Relaxed surfaces of Ca4LaBiTa2O12 (P1)

Miller indices refer to the conventional cell with roughly a = 5.6 Å, b = 5.9 Å, c = 8.2 Å, alpha = 90.0°, beta = 90.5°, gamma = 90.0°. A slab's termination, or an adsorbate's site, needn't be the most stable one. Unless it was free, the lattice is the bulk crystal's, which may come from another functional.

A (10-1) slab (6 Bi, 24 Ca, 6 La, 72 O and 12 Ta atoms), relaxed in r2SCAN with the first 44 atoms held:
120
Lattice="11.4617 0 0 5.4418 10.2164 0 0 0 29.6242" pbc="T T F"
Ca 0.586 0.323 12.511
Ca 6.354 0.465 12.467
Ca 9.038 5.432 12.511
Ca 3.344 5.573 12.467
O 6.205 2.638 13.198
O 10.821 4.2 13.235
O 14.657 7.746 13.198
O 7.811 9.309 13.235
Bi 3.471 1.933 13.546
Bi 11.923 7.041 13.546
Ca 9.037 2.359 13.563
Ca 6.027 7.468 13.563
O 1.273 2.222 13.682
O 9.725 7.33 13.682
O 8.239 0.119 13.828
O 5.229 5.227 13.828
O 13.403 4.873 14.234
O 10.393 9.982 14.234
O 7.996 4.473 14.323
O 16.448 9.581 14.323
Ta 6.252 3.802 14.723
Ta 14.704 8.91 14.723
Ta 11.848 3.766 14.891
Ta 8.838 8.874 14.891
O 10.476 2.432 15.339
O 4.344 3.021 15.296
O 7.466 7.54 15.339
O 12.796 8.129 15.296
O 2.665 0.098 15.939
O 7.053 2.41 15.928
O 11.116 5.206 15.939
O 4.043 7.518 15.928
Ca 0.386 0.687 16.024
Ca 8.838 5.795 16.024
La 6.434 0.089 16.057
La 3.424 5.197 16.057
O 12.931 3.128 16.4
O 9.921 8.236 16.4
O 6.05 4.972 16.466
O 14.502 10.08 16.466
Ca 9.056 2.127 17.113
Ca 6.047 7.236 17.113
Ca 3.288 1.986 17.158
Ca 11.74 7.094 17.158
Ca 9.217 9.129 7.985
Ca 6.445 4.209 8.21
O 3.79 1.019 8.448
O 5.435 6.342 8.383
O 11.815 6.138 8.574
O 7.856 2.513 8.702
Bi 9.782 5.382 8.877
Bi 0.545 0.088 9.109
O 10.07 0.724 9.224
Ca 6.201 0.86 9.226
Ca 3.286 5.807 9.205
O 10.967 8.802 9.201
O 2.475 3.632 9.336
O 7.779 8.212 9.295
O 5.22 3.045 9.634
O 13.801 7.91 9.599
O 10.425 3.594 9.677
O 7.482 5.356 9.702
Ta 3.514 2.196 9.958
Ta 6.38 6.931 9.996
Ta 12.086 7.354 10.034
Ta 9.011 2.151 10.229
O 1.652 1.249 10.546
O 5.522 8.87 10.611
O 10.138 6.428 10.652
O 7.773 0.73 10.759
O 4.857 6.081 10.91
O 4.449 0.779 11.138
O 12.889 5.884 11.169
Ca 14.694 9.269 11.187
La 12.174 3.545 11.359
La 9.154 8.632 11.433
O 8.328 3.404 11.508
Ca 6.116 4.11 11.496
O 10.315 1.572 11.709
O 3.345 3.277 11.811
O 7.31 6.9 11.767
O 11.746 8.4 11.78
O 5.527 9.358 17.791
O 5.067 0.83 17.927
O 13.335 5.723 17.927
O 9.489 4.356 18.058
Bi 6.05 3.552 18.194
O 8.276 6.818 18.185
Bi 14.84 8.696 18.196
Ca 11.821 3.768 18.283
O 3.927 3.853 18.301
Ca 8.929 9.13 18.337
O 10.822 1.651 18.57
O 12.008 8.888 18.554
O 4.405 6.648 18.681
O 7.747 1.289 18.787
O 2.222 1.048 18.916
Ta 8.727 5.377 19.43
Ta 0.558 0.281 19.517
O 6.736 5.178 19.452
Ta 6.134 0.446 19.647
Ta 2.948 5.403 19.596
O 13.217 4.006 20.042
O 15.672 9.483 20.086
O 6.968 8.884 20.16
O 5.587 2.187 20.395
Ca 3.31 2.447 20.413
O 9.948 6.496 20.384
O 10.1 9.54 20.407
La 9.237 1.471 20.606
O 13.897 6.893 20.599
Ca 11.93 7.883 20.604
O 8.617 3.828 20.703
La 5.235 7.284 20.837
O 4.31 4.855 20.897
O 12.776 10.128 21.038
O 11.667 1.189 21.094
Ca 8.554 8.021 21.42
Ca 6.478 4.243 21.462
O 6.994 6.497 21.934

A (1-10) slab (3 Bi, 12 Ca, 3 La, 36 O and 6 Ta atoms), relaxed in r2SCAN with the first 20 atoms held:
60
Lattice="8.1297 0 0 -0.0762 8.1555 0 0 0 26.7088" pbc="T T F"
O 6.381 5.524 11.923
Bi 4.879 0.061 11.972
O 3.221 1.524 12.049
La 0.97 8.135 11.986
O 6.301 2.498 12.331
Ca 0.488 4.19 12.324
O 3.213 6.697 12.285
Ca 4.579 4.102 12.447
O 2.484 4.242 13.441
O 0.774 6.415 13.608
O 0.424 1.465 13.774
O 6.031 0.15 13.889
Ta 6.713 2.158 14.174
Ta 2.626 6.03 14.246
Ca 6.715 6.07 14.166
Ca 2.629 2.103 14.253
O 7.425 3.905 14.475
O 4.52 5.681 14.631
O 2.874 7.97 14.744
O 4.879 2.532 14.786
Bi 1.182 7.761 7.784
O 2.291 5.898 7.93
La 5.778 0.048 8.028
O 7.453 1.336 7.955
O 7.588 6.582 8.11
O 2.635 2.766 8.226
Ca 0.812 4.205 8.443
Ca 4.602 4.185 8.454
O 6.746 4.209 9.253
O 5.091 6.32 9.326
O 4.751 1.55 9.504
O 2.17 0.179 9.678
Ta 2.858 2.172 10.007
Ca 2.907 6.13 10.121
Ca 6.965 2.126 10.156
Ta 6.909 5.969 10.163
O 3.588 3.93 10.415
O 0.664 5.643 10.489
O 7.096 7.915 10.482
O 1.054 2.596 10.577
Bi 0.865 0.066 16.007
O 1.962 5.714 15.965
O 7.032 1.473 16.106
O 1.695 2.193 16.276
O 7.027 6.591 16.292
La 4.871 0.023 16.395
Ca 4.64 4.083 16.632
Ca 0.452 4.157 16.66
O 2.48 0.07 17.559
O 4.697 6.152 17.683
O 4.441 1.86 17.94
O 2.686 3.925 17.947
O 6.549 4.155 17.856
Ta 2.472 2.058 18.05
Ta 6.709 6.162 18.091
Ca 2.537 6.111 18.36
O 0.362 5.847 18.545
Ca 6.801 1.957 18.551
O 6.425 7.911 18.699
O 0.966 1.982 19.103

A (101) slab (3 Bi, 12 Ca, 3 La, 36 O and 6 Ta atoms), relaxed in r2SCAN with the first 22 atoms held:
60
Lattice="5.929 0 0 0.0109 9.9411 0 0 0 29.4057" pbc="T T F"
Ca 5.898 2.599 12.354
Ca 2.836 7.648 12.436
O 5.542 4.849 13.035
O 3.294 9.796 13.093
O 1.935 2.246 13.463
La 3.201 4.249 13.596
O 0.888 7.311 13.606
Ca 5.494 9.261 13.614
O 4.611 2.058 14.225
O 4.091 6.891 14.273
Ta 2.831 0.934 14.673
Ta 5.839 6.11 14.738
O 1.23 9.931 15.139
O 1.515 4.977 15.151
Bi 0.047 2.805 15.81
O 4.727 4.629 15.75
O 3.941 9.681 15.778
Ca 2.566 7.786 15.885
O 2.666 2.224 16.217
O 0.217 7.138 16.319
Ca 5.848 9.323 16.97
Ca 2.776 4.431 17.051
Ca 3.133 0.662 8.206
O 4.67 8.813 8.35
O 3.327 2.859 8.514
O 1.062 0.554 8.981
O 1.681 5.326 9.07
La 3.301 7.121 9.117
Ca 5.58 2.662 9.163
O 4.495 5.14 9.478
O 4.369 0.814 10.007
Ta 2.874 4.032 9.957
Ta 5.769 9.392 10.015
O 1.391 7.995 10.294
O 1.257 3.099 10.598
O 4.654 7.909 10.922
Bi 0.342 5.966 10.967
O 3.896 3.125 11.34
Ca 2.547 1.155 11.388
O 2.548 5.52 11.571
O 0.366 0.272 11.715
O 5.383 1.669 17.626
O 3.313 6.607 17.643
Ca 5.392 5.994 18.013
O 1.915 8.806 18.099
La 2.987 1.023 18.263
O 1.653 3.132 18.595
O 4.61 4.046 18.752
O 4.455 8.865 19.1
O 1.417 5.901 19.24
Ta 2.629 7.414 19.266
Ta 5.842 2.724 19.475
O 0.895 0.965 19.897
O 4.259 1.836 20.23
Ca 2.818 4.096 20.239
O 3.925 6.44 20.412
O 1.272 8.012 20.714
Bi 5.587 9.525 20.763
O 0.527 3.803 20.96
Ca 0.103 6.014 21.056

A (1-11) slab (3 Bi, 12 Ca, 3 La, 36 O and 6 Ta atoms), relaxed in r2SCAN with the first 23 atoms held:
60
Lattice="8.1297 0 0 -3.9261 9.1329 0 0 0 26.7059" pbc="T T F"
O 0.774 2.773 11.484
O 3.145 6.389 11.558
Ca 6.715 2.214 11.827
Ta 2.626 2.143 11.881
O 4.52 1.658 12.069
O -1.905 7.133 12.247
O 5.955 4.336 12.584
Ca 0.411 8.648 13.002
O 0.348 5.561 13.072
Ca -3.627 8.514 13.072
O 2.101 0.887 13.242
O 2.874 3.652 13.197
Ta -1.493 6.001 13.741
Ca 2.553 5.917 13.787
O 2.407 8.193 14.022
O 7.063 1.773 14.092
La 4.82 3.192 14.472
Bi 0.523 3.27 14.495
O 4.802 6.061 14.455
O -0.781 7.427 14.795
O 4.624 0.926 15.148
O -1.135 4.542 15.222
Ca 2.435 0.367 15.491
O 5.274 4.075 7.485
O 0.477 3.311 7.938
Ca 2.975 4.197 8.073
Ta -1.247 3.933 8.407
O 2.393 9.088 8.553
O 2.393 6.043 9.001
Ca 0.363 1.158 9.44
O -0.908 5.455 9.431
O 4.704 7.773 9.396
O 6.436 2.648 9.646
Ca 4.773 1.007 9.791
Ta 2.832 7.798 9.802
Ca -1.346 7.69 10.123
O 2.527 0.907 10.267
O 3.234 3.603 10.346
O 0.901 7.868 10.631
La 1.082 5.134 10.889
Bi 4.728 5.143 10.922
O 7.237 0.137 11.121
Ta 6.423 0.258 15.616
O 2.08 5.054 15.815
O -3.7 8.985 15.918
O 1.573 2.369 16.16
Ca 4.132 6.755 16.77
O 4.175 3.35 16.947
O 1.991 8.152 16.887
O 6.632 1.781 16.957
Ca -0.055 7.028 17.04
Ca -1.737 4.22 17.459
Ta 2.258 4.168 17.513
O -2.028 6.315 17.546
O 2.998 0.12 17.627
La 0.588 1.41 17.95
O 0.42 3.953 18.024
Bi 4.27 1.594 18.278
O 2.901 5.598 18.387
O 2.49 2.571 18.841
